Relaxed structures from a DFT study of N on O's site in amorphous In-Ga-Zn oxide (In:Ga:Zn = 1:2:1)

They can include metastable forms and reference structures, such as a clean host or a free molecule. Learned potentials proposed many of the starting structures, and made any amorphous part.

A periodic cell (Ga36In18NO98Zn18, charge +1), relaxed in r2SCAN:
171
Lattice="13.0268 0 0 0 13.0268 0 0 0 13.0268" pbc="T T T"
O 12.947 3.813 0.101
Ga 3.449 8.296 0.112
O 8.318 12.908 0.125
Ga 10.376 8.161 0.3
Ga 1.527 2.921 0.372
O 6.962 2.583 0.632
Ga 11.415 2.792 0.582
O 8.235 5.449 0.639
O 10.255 10.016 0.599
Ga 12.035 10.389 0.646
Ga 8.526 1.553 0.707
O 12.431 8.512 0.733
O 4.892 9.2 0.688
O 0.331 11.706 0.883
Zn 8.805 11.277 1.046
Ga 1.58 6.038 1.184
O 1.718 1.332 1.273
Ga 0.031 0.502 1.359
O 4.25 2.402 1.484
O 2.247 4.335 1.476
O 10.72 4.451 1.553
O 3.042 7.104 1.577
O 7.426 9.95 1.696
O 9.763 7.442 1.943
O 11.792 1.732 2.025
Ga 9.334 5.57 2.164
Ga 3.799 3.99 2.413
O 5.54 4.561 2.416
Zn 5.741 9.037 2.43
In 3.413 0.546 2.452
O 8.519 1.714 2.564
O 0.403 6.341 2.574
Zn 12.823 8.222 2.648
Ga 8.464 8.641 2.629
In 6.433 2.382 2.689
O 12.08 10.121 2.727
O 2.999 11.56 2.734
O 9.74 12.004 2.7
O 6.99 7.548 2.767
O 5.531 0.416 2.915
In 12.145 4.799 2.95
In 0.963 11.077 2.949
O 1.483 9.018 3.189
Ga 6.522 5.872 3.269
Ga 2.827 7.808 3.287
O 0.327 0.045 3.42
O 8.159 5.035 3.59
O 4.323 8.744 3.633
Ga 10.611 10.693 3.639
Ga 9.208 0.434 3.687
Zn 12.056 1.51 3.906
O 10.718 5.874 4.02
O 9.261 9.48 4.089
O 3.222 3.889 4.202
O 12.61 3.343 4.281
O 3.057 1.002 4.426
In 3.432 10.385 4.509
Ga 6.025 12.592 4.462
O 6.077 2.716 4.729
O 7.764 0.165 4.816
O 10.634 0.65 4.833
O 5.596 6.229 4.785
O 2.513 6.811 4.832
O 5.452 10.908 4.787
Zn 1.437 3.567 4.915
O 1.513 11.025 5.125
Zn 4.267 2.25 5.209
Zn 3.889 5.419 5.159
In 1.4 0.138 5.389
Ga 8.66 4.685 5.413
N 10.457 5.392 5.43
O 11.196 10.927 5.402
O 12.688 8.148 5.735
O 8.632 2.881 5.753
Ga 0.967 6.894 5.827
Ga 7.181 1.679 5.869
Zn 11.841 4.088 6.023
O 5.575 0.416 6.096
O 1.041 2.116 6.102
O 0.628 5.092 6.062
Zn 11.003 7.129 6.2
In 9.441 10.132 6.295
O 3.64 9.204 6.422
Ga 6.154 6.431 6.511
In 0.017 10.287 6.521
Ga 11.159 12.895 6.463
In 5.801 9.904 6.598
O 7.599 5.385 6.831
O 9.525 8.207 6.911
O 7.593 10.894 6.895
O 12.933 12.449 6.861
O 4.442 5.714 7.057
O 3.992 2.334 7.19
O 2.623 0.093 7.328
O 11.147 1.577 7.283
Zn 3.441 7.367 7.25
O 6.185 8.028 7.392
Ga 4.418 0.44 7.486
Zn 9.401 2.332 7.453
O 9.926 11.958 7.51
Ga 2.131 2.139 7.562
O 7.726 1.144 7.665
O 1.442 6.907 7.74
Ga 8.174 12.363 7.916
O 12.234 3.978 8.013
Ga 0.798 5.051 8.07
O 2.234 3.883 8.245
O 11.922 9.655 8.216
Ga 3.25 9.882 8.166
O 1.555 10.451 8.208
O 4.806 10.879 8.216
Zn 4.32 4.144 8.285
O 11.452 6.784 8.283
Ga 12.278 2.166 8.59
Ga 9.913 7.844 8.666
Zn 12.942 8.067 8.652
O 9.276 3.724 8.756
In 1.297 12.463 8.864
O 0.974 1.606 8.956
O 6.029 3.51 8.971
In 7.543 4.97 9.034
Zn 10.753 5.068 8.956
O 3.655 8.245 9.056
O 4.912 0.37 9.227
Zn 5.659 7.978 9.346
O 9.006 6.491 9.53
O 7.605 12.068 9.624
In 6.472 1.663 9.729
Zn 5.985 11.024 9.747
O 9.739 9.306 9.797
O 3.615 5.147 10.011
O 0.812 5.206 10.032
In 11.387 10.665 9.998
O 11.344 1.896 10.142
O 6.217 6.29 10.055
O 12.718 12.28 10.088
Zn 2.188 3.78 10.297
In 2.382 6.902 10.264
O 0.671 8.016 10.39
O 6.556 9.23 10.508
In 9.577 2.879 10.743
O 8.164 1.346 10.801
O 2.421 12.33 10.778
O 10.799 4.629 10.896
Ga 4.141 12.936 10.937
Ga 8.362 9.203 10.997
O 10.326 12.233 11.05
Ga 11.751 0.413 11.151
O 7.983 4.332 11.212
Ga 4.927 5.693 11.175
Ga 8.506 12.533 11.282
O 5.163 11.532 11.469
O 5.022 1.428 11.555
In 12.522 5.412 11.701
In 9.234 6.041 11.655
O 3.883 7.124 11.785
O 12.592 10.17 11.783
Zn 1.38 11.15 11.919
O 2.683 3.006 11.979
O 8.107 10.754 11.977
O 11.117 6.912 12.174
Ga 0.434 8.43 12.176
O 8.712 7.982 12.303
O 5.326 4.402 12.436
O 1.078 6.543 12.546
Ga 4.449 2.742 12.638
O 2.04 9.342 12.599
In 6.233 10.219 12.645
O 12.401 1.121 12.686
O 9.823 2.462 12.813
Ga 7.154 4.222 12.88

A periodic cell (Ga36In18NO98Zn18, charge +1), relaxed in HSE06:
171
Lattice="13.0268 0 0 0 13.0268 0 0 0 13.0268" pbc="T T T"
O 12.943 3.81 0.115
Ga 3.453 8.283 0.105
O 8.351 12.91 0.105
Ga 10.372 8.155 0.304
Ga 1.525 2.924 0.385
O 6.972 2.581 0.632
Ga 11.415 2.789 0.591
O 8.231 5.441 0.631
O 10.266 10.011 0.58
Ga 12.041 10.385 0.64
Ga 8.534 1.549 0.7
O 12.432 8.514 0.72
O 4.902 9.186 0.656
O 0.319 11.707 0.899
Zn 8.806 11.269 1.039
Ga 1.584 6.032 1.189
Ga 0.031 0.499 1.339
O 1.713 1.335 1.28
O 4.248 2.393 1.48
O 2.262 4.337 1.474
O 10.709 4.436 1.588
O 3.026 7.12 1.581
O 7.426 9.939 1.686
O 9.747 7.44 1.942
O 11.782 1.701 2.01
Ga 9.322 5.571 2.149
Ga 3.808 3.979 2.414
O 5.542 4.555 2.413
Zn 5.727 9.015 2.405
In 3.396 0.539 2.462
O 8.504 1.684 2.554
O 0.397 6.334 2.564
Zn 12.83 8.225 2.626
Ga 8.447 8.633 2.63
In 6.426 2.344 2.67
O 12.076 10.124 2.718
O 2.975 11.567 2.747
O 9.721 11.978 2.713
O 6.976 7.539 2.758
O 5.509 0.4 2.91
In 12.125 4.826 2.965
In 0.946 11.087 2.965
O 1.468 9.032 3.192
Ga 6.524 5.861 3.267
Ga 2.811 7.828 3.287
O 0.339 0.051 3.44
O 8.172 5.062 3.597
O 4.302 8.772 3.618
Ga 10.607 10.671 3.638
Ga 9.2 0.415 3.683
Zn 12.058 1.515 3.892
O 10.726 5.889 4.049
O 9.25 9.468 4.087
O 3.227 3.896 4.197
O 12.607 3.36 4.265
O 3.058 0.997 4.427
In 3.422 10.395 4.513
Ga 6.004 12.603 4.47
O 6.079 2.695 4.694
O 7.747 0.169 4.804
O 10.63 0.645 4.818
O 5.606 6.226 4.782
O 2.504 6.823 4.826
O 5.418 10.931 4.823
Zn 1.433 3.568 4.905
Zn 3.887 5.44 5.144
O 1.514 11.027 5.135
Zn 4.268 2.254 5.202
In 1.405 0.136 5.389
Ga 8.671 4.704 5.418
N 10.463 5.412 5.427
O 11.192 10.896 5.396
O 8.618 2.904 5.762
O 12.711 8.151 5.794
Ga 7.185 1.685 5.852
Ga 0.982 6.895 5.853
Zn 11.853 4.11 6.019
O 5.565 0.441 6.093
O 1.049 2.112 6.086
O 0.641 5.094 6.073
Zn 11.004 7.145 6.228
In 9.428 10.138 6.28
O 3.638 9.21 6.429
Ga 11.154 12.906 6.45
Ga 6.156 6.43 6.507
In 0.013 10.301 6.534
In 5.793 9.912 6.608
O 7.604 5.4 6.836
O 12.924 12.452 6.838
O 9.535 8.237 6.937
O 7.587 10.892 6.88
O 4.445 5.715 7.046
O 3.98 2.354 7.184
O 2.628 0.116 7.341
O 11.131 1.58 7.278
Zn 3.462 7.375 7.264
O 6.165 8.03 7.377
Ga 4.419 0.483 7.487
Zn 9.38 2.333 7.46
O 9.91 11.964 7.463
O 7.72 1.138 7.646
Ga 2.117 2.137 7.556
O 1.454 6.887 7.759
Ga 8.17 12.363 7.899
O 12.235 3.981 8.014
Ga 0.804 5.039 8.083
O 11.957 9.674 8.244
Ga 3.256 9.881 8.172
O 1.576 10.481 8.203
O 4.821 10.847 8.241
O 2.225 3.864 8.268
Zn 4.32 4.15 8.28
O 11.439 6.793 8.303
Ga 12.26 2.166 8.581
Ga 9.906 7.847 8.684
Zn 12.939 8.059 8.662
O 9.272 3.726 8.768
O 0.949 1.593 8.933
In 1.305 12.47 8.87
O 6.038 3.514 8.972
In 7.548 4.97 9.039
Zn 10.756 5.066 8.969
O 3.651 8.245 9.066
O 4.94 0.373 9.217
Zn 5.671 7.98 9.345
O 9.001 6.491 9.541
O 7.64 12.049 9.612
In 6.47 1.682 9.739
O 9.764 9.298 9.825
Zn 6.012 11.024 9.755
O 3.608 5.149 10.008
O 0.805 5.205 10.046
O 6.205 6.278 10.042
In 11.41 10.66 10.016
O 11.33 1.89 10.131
O 12.733 12.277 10.093
Zn 2.184 3.788 10.313
In 2.384 6.9 10.256
O 0.679 8.002 10.4
O 6.572 9.225 10.516
In 9.579 2.881 10.748
O 8.169 1.344 10.776
O 2.44 12.335 10.771
O 10.805 4.625 10.903
Ga 4.158 12.936 10.924
Ga 8.375 9.207 11.008
O 10.343 12.229 11.035
Ga 11.759 0.416 11.139
O 7.991 4.333 11.217
Ga 4.923 5.686 11.168
Ga 8.525 12.531 11.266
O 5.011 1.441 11.537
O 5.181 11.545 11.472
In 12.521 5.407 11.715
In 9.237 6.034 11.657
O 3.869 7.102 11.787
O 12.614 10.168 11.784
Zn 1.403 11.138 11.905
O 2.675 3.003 11.992
O 8.1 10.757 11.977
O 11.107 6.871 12.219
Ga 0.451 8.426 12.18
O 8.727 7.973 12.294
O 5.328 4.391 12.422
Ga 4.439 2.74 12.637
O 1.067 6.536 12.56
O 2.054 9.335 12.591
In 6.233 10.218 12.632
O 12.407 1.124 12.672
O 9.827 2.468 12.814
Ga 7.151 4.217 12.876

A periodic cell (Ga36In18NO98Zn18, net moment 1 μB), relaxed in r2SCAN:
171
Lattice="13.0268 0 0 0 13.0268 0 0 0 13.0268" pbc="T T T"
Ga 1.239 2.576 0.06
O 12.85 3.824 0.116
O 8.484 12.936 0.135
Ga 10.396 8.078 0.355
O 8.141 5.394 0.518
O 7.026 2.553 0.595
O 4.862 9.177 0.557
Ga 8.623 1.594 0.706
O 12.385 8.465 0.731
O 10.205 9.933 0.676
Ga 11.985 10.341 0.737
Ga 11.311 3.127 0.916
O 0.304 11.663 0.892
Ga 1.591 5.902 1.026
Zn 8.814 11.269 1.075
O 2.364 4.254 1.172
O 1.754 1.326 1.345
Ga 0.092 0.454 1.374
O 2.974 7.117 1.443
O 4.312 2.343 1.467
O 7.364 9.941 1.613
O 11.729 1.627 1.874
Ga 9.13 5.575 2.023
O 9.708 7.355 1.984
O 10.639 4.494 2.058
Ga 3.746 3.967 2.316
Zn 5.668 8.984 2.311
In 3.446 0.49 2.419
O 5.514 4.532 2.397
O 0.423 6.23 2.37
O 8.529 1.728 2.562
In 6.387 2.315 2.606
O 6.931 7.498 2.592
Ga 8.403 8.632 2.583
Zn 12.709 8.134 2.701
O 2.993 11.514 2.735
O 9.698 11.963 2.748
O 12.032 10.149 2.758
O 5.567 0.312 2.859
In 0.944 11.046 2.989
Ga 2.74 7.816 3.135
Ga 6.446 5.873 3.246
O 1.365 8.989 3.228
O 0.31 0.063 3.394
In 12.015 5.231 3.415
O 4.248 8.736 3.51
O 8.159 5.147 3.61
Ga 9.203 0.43 3.676
Ga 10.521 10.618 3.717
Zn 12.062 1.587 3.771
O 9.239 9.357 4.01
O 3.175 3.94 4.129
O 12.535 3.423 4.247
O 3.132 0.991 4.389
O 12.074 7.064 4.44
Ga 6.055 12.527 4.424
In 3.488 10.344 4.536
O 6.054 2.665 4.648
O 2.393 6.815 4.664
O 7.773 0.131 4.808
O 10.651 0.763 4.768
O 5.546 6.286 4.753
O 5.54 10.828 4.786
Zn 1.376 3.732 4.899
Zn 4.216 2.372 5.124
Zn 3.794 5.523 5.1
O 1.605 11.12 5.119
In 1.441 0.219 5.315
Ga 8.557 4.596 5.411
Ga 0.71 6.991 5.435
O 11.193 11.008 5.432
O 8.552 2.799 5.718
N 10.379 5.081 5.717
Ga 7.109 1.623 5.837
O 1.073 2.195 6.022
O 0.628 5.222 6.05
Zn 10.806 6.98 6.038
O 5.616 0.328 6.084
Zn 11.743 3.672 6.109
O 3.715 9.2 6.409
Ga 11.206 13.02 6.368
Ga 6.09 6.463 6.493
O 0.287 8.42 6.458
In 6.001 9.915 6.616
In 0.188 10.482 6.607
O 7.508 5.351 6.791
O 12.97 12.61 6.802
O 9.553 8.202 6.869
In 9.873 10.218 6.857
O 4.388 5.761 7.009
O 7.824 10.852 7.024
O 11.218 1.8 7.135
O 4.045 2.37 7.101
Zn 3.282 7.387 7.243
O 2.659 0.174 7.324
Zn 9.347 2.317 7.427
O 6.276 8.027 7.408
Ga 4.468 0.507 7.462
Ga 2.165 2.151 7.489
O 10.025 12.264 7.609
O 7.681 1.173 7.677
Ga 8.205 12.431 7.93
O 12.308 3.985 8.024
Ga 0.843 5.07 8.001
O 1.618 6.761 8.086
Ga 3.356 9.909 8.139
O 11.78 9.903 8.144
O 2.255 3.866 8.167
Zn 4.307 4.187 8.25
O 11.425 6.775 8.178
O 4.928 10.9 8.179
O 1.68 10.575 8.257
Zn 12.964 8.08 8.416
Ga 12.321 2.197 8.588
Ga 9.893 7.768 8.629
O 9.275 3.709 8.72
Zn 10.779 5.038 8.832
O 1.011 1.633 8.935
O 6.012 3.501 8.942
In 7.514 4.952 8.996
In 1.459 12.542 8.965
O 3.688 8.304 9.054
O 4.938 0.415 9.218
Zn 5.639 7.978 9.351
O 8.942 6.487 9.503
O 9.749 9.299 9.716
Zn 6.074 11.045 9.733
O 7.694 12.109 9.654
In 6.504 1.698 9.776
O 3.577 5.078 9.981
O 11.389 1.855 10.12
O 0.776 5.073 10.053
O 6.191 6.273 10.056
In 11.438 10.674 10.067
Zn 2.161 3.706 10.217
In 2.245 6.873 10.169
O 12.875 12.226 10.171
O 0.448 8.007 10.313
O 6.6 9.234 10.499
In 9.643 2.89 10.746
O 8.23 1.372 10.832
O 10.784 4.66 10.763
O 2.5 12.369 10.859
Ga 8.408 9.217 10.967
Ga 4.219 12.964 10.956
O 7.962 4.279 11.146
Ga 4.849 5.683 11.126
O 10.462 12.299 11.12
Ga 11.938 0.444 11.167
Ga 8.612 12.554 11.299
O 5.281 11.583 11.455
O 5.061 1.469 11.574
In 9.195 6.005 11.597
In 12.504 5.38 11.656
O 3.795 7.118 11.671
O 2.573 2.782 11.846
O 12.51 10.156 11.842
Zn 1.307 11.214 11.941
O 8.183 10.77 11.958
Ga 0.401 8.434 12.129
O 8.803 7.973 12.238
O 5.241 4.365 12.389
O 1.055 6.569 12.433
O 12.955 1.099 12.544
O 11.008 6.569 12.514
O 1.993 9.37 12.509
Ga 4.293 2.737 12.617
In 6.281 10.207 12.615
Ga 7.061 4.146 12.766
O 9.913 2.621 12.886
Ga 3.395 8.295 13.022

A periodic cell (Ga36In18NO98Zn18, net moment 1 μB), relaxed in HSE06:
171
Lattice="13.0268 0 0 0 13.0268 0 0 0 13.0268" pbc="T T T"
O 12.849 3.773 0.083
O 8.487 12.93 0.12
Ga 10.394 8.083 0.336
O 8.159 5.376 0.522
O 4.871 9.188 0.536
O 7.027 2.554 0.603
O 10.22 9.937 0.643
Ga 8.612 1.581 0.702
O 12.387 8.47 0.716
Ga 11.995 10.335 0.736
Ga 11.309 3.116 0.907
O 0.312 11.65 0.916
Ga 1.636 5.916 1.019
Zn 8.819 11.261 1.069
O 2.449 4.309 1.165
O 1.752 1.296 1.298
Ga 0.095 0.43 1.402
O 2.979 7.162 1.446
O 4.305 2.34 1.482
O 7.366 9.929 1.597
O 11.752 1.628 1.866
O 10.664 4.501 2.042
Ga 9.145 5.573 2.023
O 9.705 7.353 1.956
Ga 3.772 3.976 2.336
O 0.436 6.229 2.341
Zn 5.66 8.964 2.292
In 3.428 0.491 2.425
O 5.542 4.519 2.409
O 8.513 1.694 2.555
In 6.379 2.285 2.6
O 6.926 7.485 2.577
Ga 8.395 8.618 2.561
Zn 12.717 8.129 2.686
O 12.027 10.149 2.754
O 2.974 11.527 2.756
O 9.682 11.939 2.76
O 5.543 0.302 2.864
In 0.936 11.041 3.011
Ga 2.735 7.842 3.138
Ga 6.465 5.864 3.249
O 1.353 8.996 3.233
O 0.316 0.065 3.398
In 12.055 5.223 3.381
O 4.239 8.765 3.507
O 8.186 5.168 3.62
Ga 9.189 0.406 3.678
Ga 10.512 10.592 3.718
Zn 12.052 1.594 3.769
O 9.237 9.325 3.983
O 3.191 3.946 4.143
O 12.537 3.435 4.249
O 3.113 0.999 4.383
O 12.087 7.03 4.432
Ga 6.032 12.542 4.437
In 3.489 10.355 4.549
O 6.054 2.637 4.63
O 2.387 6.822 4.652
O 7.756 0.131 4.805
O 10.642 0.754 4.756
O 5.566 6.286 4.752
O 5.52 10.851 4.823
Zn 1.385 3.728 4.908
Zn 4.218 2.363 5.129
Zn 3.802 5.547 5.091
O 1.608 11.119 5.128
In 1.445 0.213 5.321
Ga 8.554 4.609 5.427
Ga 0.712 6.988 5.438
O 11.176 10.981 5.429
O 8.537 2.818 5.728
N 10.37 5.093 5.742
Ga 7.114 1.623 5.834
O 1.083 2.187 6.02
Zn 10.814 6.998 6.035
O 5.599 0.351 6.091
Zn 11.759 3.694 6.114
O 0.643 5.222 6.061
O 3.709 9.21 6.414
Ga 11.201 13.025 6.359
Ga 6.092 6.473 6.492
O 0.28 8.42 6.453
In 6.007 9.932 6.63
In 0.189 10.481 6.617
O 7.502 5.362 6.804
O 12.961 12.601 6.756
O 9.569 8.216 6.888
In 9.879 10.225 6.872
O 4.393 5.773 7.001
O 7.831 10.854 7.026
O 11.21 1.803 7.131
O 4.032 2.382 7.108
O 2.663 0.186 7.349
Zn 3.289 7.394 7.259
Zn 9.336 2.325 7.435
O 6.264 8.041 7.394
Ga 4.468 0.536 7.479
Ga 2.151 2.148 7.498
O 10.022 12.266 7.589
O 7.683 1.166 7.664
Ga 8.207 12.435 7.927
O 12.311 3.983 8.034
Ga 0.846 5.068 8.012
O 1.619 6.758 8.091
Ga 3.361 9.913 8.136
O 11.782 9.906 8.149
O 2.246 3.856 8.188
Zn 4.305 4.198 8.246
O 11.423 6.775 8.199
O 1.693 10.596 8.248
O 4.936 10.889 8.193
Zn 12.962 8.071 8.418
Ga 12.304 2.192 8.585
Ga 9.897 7.764 8.641
O 9.27 3.71 8.739
O 0.987 1.619 8.923
Zn 10.788 5.034 8.863
O 6.016 3.509 8.954
In 7.518 4.953 9.006
In 1.468 12.542 8.983
O 3.687 8.313 9.057
O 4.947 0.426 9.232
Zn 5.645 7.984 9.349
O 8.948 6.478 9.512
O 7.711 12.096 9.648
O 9.764 9.284 9.738
Zn 6.081 11.054 9.746
In 6.479 1.726 9.813
O 3.575 5.094 9.979
O 6.184 6.269 10.046
O 11.369 1.859 10.119
O 0.767 5.094 10.063
In 11.451 10.658 10.072
O 12.833 12.241 10.095
Zn 2.16 3.739 10.227
In 2.246 6.884 10.166
O 0.48 8.031 10.314
O 6.604 9.237 10.505
O 8.216 1.373 10.82
In 9.63 2.891 10.755
O 10.785 4.645 10.794
O 2.494 12.379 10.876
Ga 8.409 9.214 10.973
Ga 4.216 12.974 10.968
Ga 11.911 0.423 11.127
Ga 4.849 5.686 11.124
O 10.452 12.278 11.102
O 7.961 4.284 11.159
Ga 8.61 12.548 11.289
O 5.28 11.6 11.466
O 5.023 1.494 11.583
In 9.202 6.002 11.6
In 12.509 5.372 11.675
O 3.789 7.115 11.67
O 2.548 2.78 11.84
O 12.541 10.178 11.839
O 8.172 10.766 11.955
Zn 1.346 11.202 11.987
Ga 0.413 8.437 12.127
O 8.799 7.963 12.232
O 5.239 4.365 12.383
O 1.051 6.568 12.438
O 12.933 1.033 12.523
O 11.02 6.599 12.466
O 2.004 9.367 12.515
Ga 4.254 2.758 12.643
In 6.283 10.219 12.61
Ga 7.056 4.146 12.777
O 9.908 2.601 12.89
Ga 1.168 2.456 12.985
Ga 3.408 8.301 13.014

A periodic cell (Ga36In18NO98Zn18, charge -1), relaxed in r2SCAN:
171
Lattice="13.0268 0 0 0 13.0268 0 0 0 13.0268" pbc="T T T"
Ga 3.351 8.222 0.04
Ga 1.284 2.657 0.138
O 12.84 3.833 0.107
O 8.483 12.936 0.131
Ga 10.383 8.097 0.331
O 8.144 5.402 0.46
O 4.846 9.105 0.546
O 7.033 2.559 0.591
Ga 8.632 1.593 0.704
O 10.197 9.944 0.657
O 12.37 8.457 0.787
Ga 11.985 10.332 0.766
Ga 11.313 3.138 0.932
O 0.312 11.662 0.885
Ga 1.434 5.872 1.148
Zn 8.794 11.266 1.069
O 2.275 4.229 1.222
Ga 0.089 0.463 1.351
O 1.756 1.33 1.359
O 4.302 2.35 1.46
O 2.895 7.056 1.496
O 7.344 9.928 1.586
O 11.713 1.615 1.869
O 9.689 7.336 1.935
O 10.632 4.522 1.995
Ga 9.103 5.548 1.991
Ga 3.709 3.962 2.318
Zn 5.659 8.979 2.304
In 3.449 0.488 2.418
O 5.467 4.539 2.38
O 0.264 6.149 2.493
Ga 8.393 8.611 2.546
O 8.526 1.731 2.557
In 6.386 2.338 2.603
O 6.914 7.489 2.575
O 2.998 11.511 2.716
O 5.576 0.325 2.848
Zn 12.68 8.112 2.759
O 12.019 10.188 2.761
O 9.655 11.946 2.756
In 0.942 11.052 2.992
Ga 6.418 5.865 3.23
Ga 2.731 7.825 3.165
O 1.356 8.998 3.217
O 0.32 0.067 3.389
O 8.102 5.095 3.536
O 4.242 8.753 3.503
In 11.751 5.272 3.639
Ga 9.202 0.434 3.67
Ga 10.499 10.608 3.723
Zn 12.077 1.608 3.767
O 9.224 9.331 3.975
O 3.159 3.939 4.134
O 12.548 3.407 4.239
O 3.169 0.952 4.401
Ga 6.056 12.55 4.423
O 12.103 7.265 4.534
In 3.498 10.367 4.533
O 6.036 2.665 4.641
O 10.66 0.747 4.746
O 5.529 6.295 4.738
O 2.405 6.842 4.704
O 7.775 0.152 4.809
O 5.552 10.844 4.775
Zn 1.327 3.766 4.875
Zn 4.195 2.383 5.125
Zn 3.784 5.519 5.106
O 1.619 11.137 5.119
In 1.438 0.234 5.307
Ga 8.662 4.618 5.347
N 10.46 5.11 5.414
O 11.182 10.995 5.434
Ga 0.7 7.038 5.458
O 8.553 2.821 5.709
Ga 7.112 1.65 5.831
O 1.12 2.204 6.014
Zn 10.719 6.937 6.013
O 5.635 0.329 6.096
Zn 11.686 3.704 6.103
O 0.63 5.258 6.063
O 3.748 9.221 6.403
Ga 11.205 13.017 6.351
Ga 6.113 6.446 6.468
O 0.544 8.471 6.568
In 6.01 9.913 6.603
In 0.219 10.497 6.633
O 7.556 5.36 6.742
O 12.968 12.614 6.788
O 9.562 8.203 6.895
In 9.894 10.217 6.888
O 4.406 5.764 7.006
O 7.836 10.849 7.018
O 11.219 1.796 7.121
O 4.06 2.37 7.103
Zn 3.266 7.397 7.212
O 2.666 0.174 7.343
Zn 9.356 2.336 7.406
O 6.294 8.018 7.38
Ga 4.474 0.507 7.461
Ga 2.177 2.143 7.494
O 10.03 12.271 7.605
O 7.69 1.184 7.673
Ga 8.207 12.438 7.912
O 12.313 3.975 8.022
Ga 0.852 5.054 7.994
O 1.667 6.714 8.123
Ga 3.375 9.911 8.137
O 2.262 3.849 8.186
Zn 4.313 4.19 8.244
O 11.464 6.78 8.216
O 11.795 9.905 8.156
O 4.949 10.903 8.175
O 1.713 10.604 8.287
Zn 13.015 8.065 8.441
Ga 12.32 2.185 8.574
Ga 9.938 7.768 8.646
O 9.297 3.709 8.717
Zn 10.803 5.036 8.841
O 1.01 1.625 8.938
O 6.033 3.499 8.911
In 7.535 4.952 8.952
O 3.708 8.303 9.042
In 1.489 12.552 9.013
O 4.939 0.417 9.223
Zn 5.657 7.963 9.313
O 8.943 6.493 9.485
O 7.7 12.114 9.64
O 9.765 9.297 9.732
Zn 6.092 11.038 9.728
In 6.521 1.697 9.751
O 3.599 5.055 9.981
O 6.203 6.265 10.04
O 11.388 1.837 10.106
O 0.786 5.061 10.07
In 11.456 10.664 10.09
Zn 2.168 3.699 10.233
In 2.271 6.859 10.173
O 12.892 12.215 10.199
O 0.494 7.997 10.341
O 6.603 9.222 10.477
In 9.652 2.881 10.743
O 8.231 1.367 10.829
O 10.775 4.653 10.786
O 2.517 12.361 10.904
Ga 8.409 9.216 10.965
Ga 4.24 12.951 10.967
O 7.966 4.269 11.107
Ga 4.867 5.675 11.118
O 10.466 12.294 11.119
Ga 11.947 0.446 11.181
Ga 8.614 12.549 11.296
O 5.292 11.56 11.455
O 5.085 1.456 11.576
In 12.503 5.386 11.648
In 9.185 6.028 11.568
O 3.785 7.08 11.692
O 2.59 2.797 11.873
O 12.507 10.124 11.864
O 8.162 10.77 11.947
Zn 1.314 11.186 11.984
Ga 0.375 8.396 12.167
O 11.041 6.755 12.285
O 8.732 7.977 12.259
O 5.257 4.356 12.377
O 12.961 1.109 12.546
O 1.013 6.548 12.518
Ga 4.317 2.726 12.611
O 1.975 9.331 12.554
In 6.264 10.148 12.6
Ga 7.079 4.133 12.727
O 9.923 2.608 12.879
